Relaxed surfaces of Al2BeO4 (Fd-3m)

Miller indices refer to the conventional cell with roughly a = 7.7 Å. A slab's termination, or an adsorbate's site, needn't be the most stable one. Unless it was free, the lattice is the bulk crystal's, which may come from another functional.

A (100) slab (24 Al, 12 Be and 48 O atoms), relaxed in r2SCAN:
84
Lattice="7.6919 0 0 0 7.6919 0 0 0 25.4579" pbc="T T F"
O 2.027 0.044 7.847
O 3.857 1.854 7.776
O 5.863 3.861 7.776
O 7.673 5.69 7.847
O 0.233 2.118 7.917
O 5.6 7.485 7.917
Al 3.811 0.001 7.972
Al 2.024 1.849 8.016
O 1.973 3.772 7.962
Al 0.024 3.906 7.974
O 3.945 5.746 7.962
Al 5.869 5.694 8.019
Be 3.376 4.342 8.164
Be 5.183 2.535 8.397
Be 0.971 6.746 8.697
O 5.858 1.861 9.743
O 7.675 0.041 9.814
Al 0.039 1.904 9.754
O 0.028 3.83 9.844
O 3.708 4.011 9.796
O 3.888 7.691 9.843
Al 5.813 7.679 9.755
O 1.93 1.975 9.868
Al 1.846 3.867 9.936
O 1.951 5.764 9.882
O 5.742 5.788 9.869
Al 3.849 5.873 9.936
Be 2.896 0.992 10.817
Be 6.726 4.824 10.828
Al 0.002 0.015 11.724
O 5.818 0.062 11.682
Al 5.781 1.948 11.691
O 7.653 1.904 11.682
O 3.901 2.003 11.747
Al 3.853 3.876 11.734
O 5.725 3.826 11.765
O 1.955 3.916 11.764
O 0.03 5.825 11.814
Al 1.9 5.807 11.769
O 3.806 5.759 11.763
O 1.884 7.678 11.797
Be 0.936 2.908 12.707
Be 4.834 6.754 12.707
O 3.816 0.07 13.65
Al 3.87 1.961 13.644
O 5.741 1.979 13.599
O 3.886 3.832 13.616
O 0.045 7.672 13.648
Al 1.917 0.03 13.679
O 1.964 1.913 13.651
Al 5.768 3.861 13.689
O 7.644 3.908 13.731
O 5.809 5.749 13.731
O 1.869 5.849 13.667
Al 7.682 5.794 13.722
Be 6.736 0.978 14.585
Be 2.875 4.838 14.597
Al 3.925 0.021 15.477
O 0.028 1.942 15.544
O 3.819 1.918 15.531
Al 1.921 2.027 15.477
O 3.84 5.821 15.546
O 2.063 0.165 15.618
O 1.883 3.845 15.57
O 5.787 3.887 15.6
O 5.743 7.676 15.569
Al 7.649 3.833 15.659
Al 5.731 5.75 15.659
O 7.604 5.707 15.67
Be 4.799 2.9 16.717
Be 0.587 6.381 17.016
Be 2.394 0.496 17.249
Al 5.746 0.061 17.44
Al 7.593 1.848 17.395
Al 1.959 3.847 17.442
Al 3.746 5.695 17.397
O 1.826 1.9 17.452
O 0.17 3.639 17.496
O 5.537 5.964 17.497
O 3.797 7.618 17.452
O 7.599 0.015 17.637
O 5.789 1.844 17.566
O 3.743 3.89 17.566
O 1.913 5.7 17.638

A (100) slab (12 Al, 6 Be and 24 O atoms), relaxed in r2SCAN with the first 14 atoms held:
42
Lattice="5.439 0 0 0 5.439 0 0 0 24.5316" pbc="T T F"
Be 1.36 2.72 10.806
O 4.079 1.31 11.732
O 4.079 4.129 11.732
Al 0 0 11.767
Al 2.72 0 11.767
O 1.36 1.31 11.803
O 1.36 4.129 11.803
Be 4.079 2.72 12.729
O 0.05 0 13.655
O 2.67 0 13.655
Al 1.36 1.36 13.69
O 0.05 2.72 13.726
O 2.67 2.72 13.726
Al 1.36 4.079 13.69
Be 4.079 0 7.421
O 1.36 1.424 7.821
O 4.079 1.479 7.79
O 1.36 4.015 7.821
O 4.079 3.96 7.79
Al 0.102 2.72 7.95
Al 2.618 2.72 7.95
Be 1.36 0 8.766
O 2.802 0 9.774
O 5.357 0 9.774
O 2.789 2.72 9.771
O 5.369 2.72 9.771
Al 4.079 1.377 9.917
Al 4.079 4.062 9.917
Be 4.079 0 14.739
O 1.36 1.43 15.567
O 4.079 1.397 15.579
O 1.36 4.009 15.567
O 4.079 4.042 15.579
Al 0.013 2.72 15.683
Al 2.707 2.72 15.683
Be 1.36 0 16.845
Al 4.079 1.275 17.475
O 2.926 2.72 17.509
O 5.233 2.72 17.509
Al 4.079 4.164 17.475
O 2.801 0 17.604
O 5.358 0 17.604

A (311) slab (20 Al, 10 Be and 40 O atoms), relaxed in r2SCAN with the first 24 atoms held:
70
Lattice="5.439 0 0 -2.7195 9.0196 0 0 0 25.516" pbc="T T F"
Al 4.079 2.05 11.05
O -0.05 3.295 11.598
O 2.769 3.295 11.598
O 1.36 7.85 11.62
O -1.36 7.82 11.683
Be 1.36 6.15 11.92
Al 0 0 12.21
Al 2.72 0 12.21
Al -1.36 4.51 12.21
Be 1.36 2.87 12.5
O 4.079 1.2 12.737
O 1.36 1.17 12.8
O -0.05 5.725 12.822
O 2.769 5.725 12.822
Al -1.36 6.97 13.37
O 4.079 3.75 13.939
O -0.05 8.215 13.918
O 2.769 8.215 13.918
O 1.36 3.72 14.003
Be 4.079 2.05 14.239
Al 1.36 0.41 14.529
Al 0 4.92 14.529
Al 2.72 4.92 14.529
Be 1.36 7.79 14.819
O 2.8 2.559 6.908
O -1.342 7.057 7.027
O 1.369 7.208 7.114
Al 1.668 3.624 7.588
Be -1.285 5.594 7.557
Al -0.062 8.198 7.65
Al 2.782 8.188 7.664
Be 3.647 1.955 8.019
O 0.15 4.805 7.95
O 1.339 0.356 8.094
O 4.045 0.406 8.111
O 2.743 4.979 8.124
Al 1.38 6.186 8.657
O 1.365 2.921 9.232
O 4.051 2.906 9.346
O 0.042 7.357 9.312
O 2.672 7.391 9.332
Be 1.326 1.14 9.565
Al 0.015 4.058 9.868
Al 2.719 4.117 9.946
Al 1.353 8.591 9.921
O 1.348 5.278 10.32
Be -1.356 6.99 10.254
O -1.338 5.258 10.42
O -0.062 0.805 10.464
O 2.764 0.799 10.459
O 0.04 1.637 15.031
O 2.665 1.649 15.03
O -1.374 6.081 14.989
O 1.357 6.094 15.074
Al 1.411 2.813 15.712
O 0.078 4.109 16.233
O 2.647 4.153 16.27
O 1.354 8.641 16.263
O -1.427 8.659 16.373
Al -0.12 0.925 16.729
Be 4.082 3.506 16.762
Al 1.32 5.426 16.816
Be -1.455 7.014 16.803
Al 2.686 0.867 17.242
O 1.271 1.938 17.293
O 4.046 2.089 17.259
O -0.05 6.444 17.426
O 2.538 6.573 17.545
Al 1.147 7.674 17.826
O 0.508 8.986 18.656

A (310) slab (36 Al, 18 Be and 72 O atoms), relaxed in r2SCAN with the first 48 atoms held:
126
Lattice="7.6919 0 0 0 12.162 0 0 0 24.3245" pbc="T T F"
O 3.811 4.279 10.067
O 0.035 10.36 10.067
Al 0 0 10.631
O 5.804 0.045 10.609
Al 3.846 6.081 10.631
O 5.734 6.126 10.609
O 1.958 6.036 10.653
O 1.888 12.117 10.653
Al 5.769 1.824 11.239
O 7.657 1.802 11.194
Be 6.73 4.865 11.239
O 3.881 7.883 11.194
Al 5.769 7.905 11.239
Be 4.807 10.946 11.239
O 3.881 1.847 11.283
O 7.657 7.928 11.283
Al 3.846 3.649 11.847
O 1.958 3.693 11.825
Al 0 9.73 11.847
O 1.888 9.774 11.825
O 5.734 3.604 11.869
O 5.804 9.685 11.869
O 3.811 5.451 12.411
O 0.035 11.532 12.411
Be 0.961 2.432 12.455
O 0.035 5.495 12.5
Al 1.923 5.473 12.455
Be 2.884 8.513 12.455
Al 1.923 11.554 12.455
O 3.811 11.576 12.5
O 5.734 1.261 13.041
O 5.804 7.342 13.041
O 1.958 1.172 13.086
Al 3.846 1.216 13.063
Al 0 7.297 13.063
O 1.888 7.253 13.086
O 3.881 3.018 13.627
O 7.657 9.099 13.627
Be 6.73 0 13.671
Al 5.769 3.041 13.671
O 7.657 3.063 13.716
Be 4.807 6.081 13.671
O 3.881 9.144 13.716
Al 5.769 9.122 13.671
Al 0 4.865 14.279
O 1.888 4.909 14.257
Al 3.846 10.946 14.279
O 1.958 10.99 14.257
O 5.408 0.906 6.844
O 6.13 6.987 6.844
O 2.088 1.308 6.978
O 1.758 7.389 6.978
Al 3.871 1.473 7.199
Al 7.667 7.554 7.199
Al 1.965 3.048 7.646
O 3.755 3.17 7.577
Al 1.881 9.129 7.646
O 0.091 9.251 7.577
O 0.19 3.204 7.696
O 3.656 9.285 7.696
Be 1.308 0.242 7.845
Be 2.538 6.323 7.845
O 1.842 4.916 8.183
O 2.004 10.997 8.183
O 5.798 4.841 8.316
O 5.74 10.922 8.316
Al 7.557 4.848 8.35
Al 3.981 10.929 8.35
Al 5.874 0.54 8.522
Al 5.664 6.621 8.522
Be 4.832 3.685 8.708
Be 6.706 9.766 8.708
O 0.048 0.65 8.802
O 3.847 0.569 8.825
O 7.691 6.65 8.825
O 3.798 6.731 8.802
O 5.835 2.326 9.393
O 1.912 2.479 9.448
Al 7.679 2.45 9.363
O 5.703 8.407 9.393
Al 3.859 8.531 9.363
O 1.934 8.56 9.448
Be 2.916 1.224 10.021
Al 1.938 4.261 10.002
Be 0.93 7.305 10.021
Al 1.908 10.342 10.002
O 0.06 4.226 10.081
O 3.786 10.307 10.081
O 5.774 4.824 14.328
O 5.764 10.905 14.328
Al 1.848 0.624 14.77
Al 1.998 6.705 14.77
O 3.719 0.505 14.888
Be 2.926 3.704 14.879
O 0.127 6.586 14.888
Be 0.92 9.785 14.879
O 0.03 0.711 14.964
O 3.816 6.792 14.964
O 1.954 2.474 15.517
O 1.892 8.555 15.517
Al 0.062 2.534 15.652
Al 3.784 8.615 15.652
O 5.881 2.552 15.808
O 5.657 8.633 15.808
Al 5.616 4.397 16.09
O 7.522 4.392 16.146
O 4.016 10.473 16.146
Al 5.922 10.478 16.09
O 3.82 4.307 16.196
O 0.026 10.388 16.196
Be 0.338 5.911 16.499
Be 3.508 11.992 16.499
O 1.939 0.01 16.62
O 1.907 6.091 16.62
Be 5.255 1.34 16.677
Al 3.737 6.071 16.659
Be 6.282 7.421 16.677
Al 0.109 12.152 16.659
O 5.511 6.041 16.916
O 6.026 12.122 16.916
Al 2.21 1.743 17.129
Al 1.636 7.824 17.129
O 3.874 1.262 17.397
O 0.432 1.759 17.377
O 7.664 7.343 17.397
O 3.413 7.84 17.377

A (210) slab (24 Al, 12 Be and 48 O atoms), relaxed in r2SCAN with the first 34 atoms held:
84
Lattice="7.6919 0 0 -3.846 8.5998 0 0 0 24.3028" pbc="T T F"
O -0.035 1.704 10.368
Al 5.769 1.72 10.416
O 1.958 5.973 10.431
Al 3.846 6.02 10.416
O -1.958 6.067 10.4
O 3.881 1.736 10.463
Be -0.961 4.73 10.846
O 3.881 7.724 11.228
Al 3.846 3.44 11.276
O 5.734 3.393 11.291
O 1.958 3.487 11.26
Al -1.923 7.74 11.276
O -0.035 7.756 11.323
Be 0.961 2.15 11.706
Al 3.846 0.86 12.136
O 5.734 0.907 12.12
O 3.811 5.144 12.088
Al 1.923 5.16 12.136
O 1.958 0.813 12.151
O 0.035 5.176 12.183
Be 2.884 8.17 12.566
O 3.881 2.564 12.948
O -0.035 2.596 13.043
Al 5.769 2.58 12.996
O 1.888 6.833 13.011
O -1.888 6.927 12.98
Al 0 6.88 12.996
Be 4.807 5.59 13.426
O 1.888 4.347 13.84
O -0.035 8.584 13.808
O 0.035 0.016 13.903
Al 1.923 0 13.856
O -1.888 4.253 13.871
Al 0 4.3 13.856
O -1.556 7.441 6.774
O 1.715 7.86 6.964
Al -0.051 8.034 7.209
Be 2.466 6.655 7.67
O 3.926 1.055 7.811
O 1.708 5.274 7.81
Al 5.719 0.861 7.895
O -0.196 0.973 7.906
O -1.768 5.109 7.911
Al -0.031 5.366 8.169
Al -2.055 6.92 8.393
Be 5.129 3.996 8.617
O 1.892 2.622 8.678
O 5.858 2.601 8.697
O 3.79 6.897 8.655
Al 0.134 2.484 8.784
O -0.039 7.002 8.775
Be 2.869 1.392 9.024
Al 1.991 4.255 9.418
Al 7.683 0.008 9.52
O 0.075 4.225 9.516
O -2.018 8.525 9.482
O 5.788 0.05 9.586
O 3.851 4.33 9.573
Be 0.95 7.356 10.069
Be 2.914 3.04 14.313
Al 1.988 6.049 14.62
O 1.946 1.693 14.728
O 0.123 5.931 14.653
Al 0.027 1.74 14.829
O 5.827 1.812 14.817
O 3.815 6.088 14.756
Be 4.771 0.478 15.284
Al 5.603 3.521 15.542
O -0.171 3.531 15.611
O 3.814 3.49 15.6
O 1.926 7.748 15.586
O -1.962 7.676 15.696
Al 3.832 7.791 15.739
Al 2.209 0.786 16.301
Be 0.386 4.891 16.3
Al 3.761 5.137 16.35
O 1.928 5.153 16.327
O 0.371 0.865 16.436
Be -1.324 6.39 16.432
O 3.888 0.714 16.573
O -2.16 5.039 16.571
Al 1.642 6.817 17.088
O -0.007 6.206 17.267
O 3.44 6.762 17.307

A (100) slab (24 Al, 12 Be and 48 O atoms), relaxed in r2SCAN:
84
Lattice="5.439 0 0 0 10.878 0 0 0 25.5283" pbc="T T F"
O 0 8.25 7.031
O 0 10.783 7.029
O 2.72 8.317 7.072
Al 1.331 9.516 7.107
Al 4.108 9.516 7.107
O 2.72 10.716 7.07
Be 0 0.979 8.153
Be 0 7.178 8.158
O 1.436 4.079 8.833
O 4.003 4.079 8.833
O 1.42 1.386 8.913
O 4.019 1.386 8.913
O 1.42 6.772 8.918
O 4.019 6.772 8.918
Al 2.72 8.16 8.891
Al 2.72 10.876 8.888
Al 2.72 2.811 8.981
Al 2.72 5.347 8.984
O 1.388 9.518 8.999
O 4.051 9.518 8.999
Be 0 4.075 9.712
Be 0 9.521 9.947
O 2.72 0.078 10.801
Al 1.361 1.369 10.848
Al 4.078 1.369 10.848
O 2.72 2.672 10.825
O 2.72 5.485 10.828
O 2.72 8.081 10.805
O 0 0.069 10.881
O 0 2.657 10.864
O 0 5.503 10.865
Al 1.364 6.789 10.853
Al 4.075 6.789 10.853
O 0 8.089 10.881
Be 2.72 4.077 11.821
Be 2.72 9.521 11.784
O 1.311 1.363 12.735
O 4.128 1.363 12.735
Al 0 5.428 12.748
O 1.309 6.795 12.744
O 4.13 6.795 12.744
Al 0 0.011 12.78
Al 0 2.72 12.764
O 1.311 4.076 12.794
O 4.128 4.076 12.794
Al 0 8.159 12.764
O 1.309 9.522 12.784
O 4.13 9.522 12.784
Be 2.72 1.362 13.707
Be 2.72 6.796 13.744
O 0 5.37 14.647
O 0 8.228 14.648
O 0 2.782 14.664
O 2.72 2.767 14.704
Al 1.361 4.07 14.68
Al 4.078 4.07 14.68
O 2.72 5.361 14.727
O 2.72 8.236 14.723
Al 1.364 9.528 14.675
Al 4.075 9.528 14.675
O 0 10.814 14.663
O 2.72 10.832 14.7
Be 0 6.796 15.581
Be 0 1.364 15.816
Al 2.72 0.092 16.545
Al 2.72 2.628 16.547
O 1.388 6.799 16.53
O 4.051 6.799 16.53
O 1.42 4.053 16.615
O 4.019 4.053 16.615
Al 2.72 5.441 16.64
Al 2.72 8.157 16.637
O 1.42 9.545 16.61
O 4.019 9.545 16.61
O 1.436 1.36 16.695
O 4.003 1.36 16.695
Be 0 4.46 17.375
Be 0 9.139 17.37
Al 1.331 6.801 18.422
Al 4.108 6.801 18.422
O 0 5.534 18.499
O 2.72 5.601 18.458
O 2.72 8 18.456
O 0 8.067 18.497
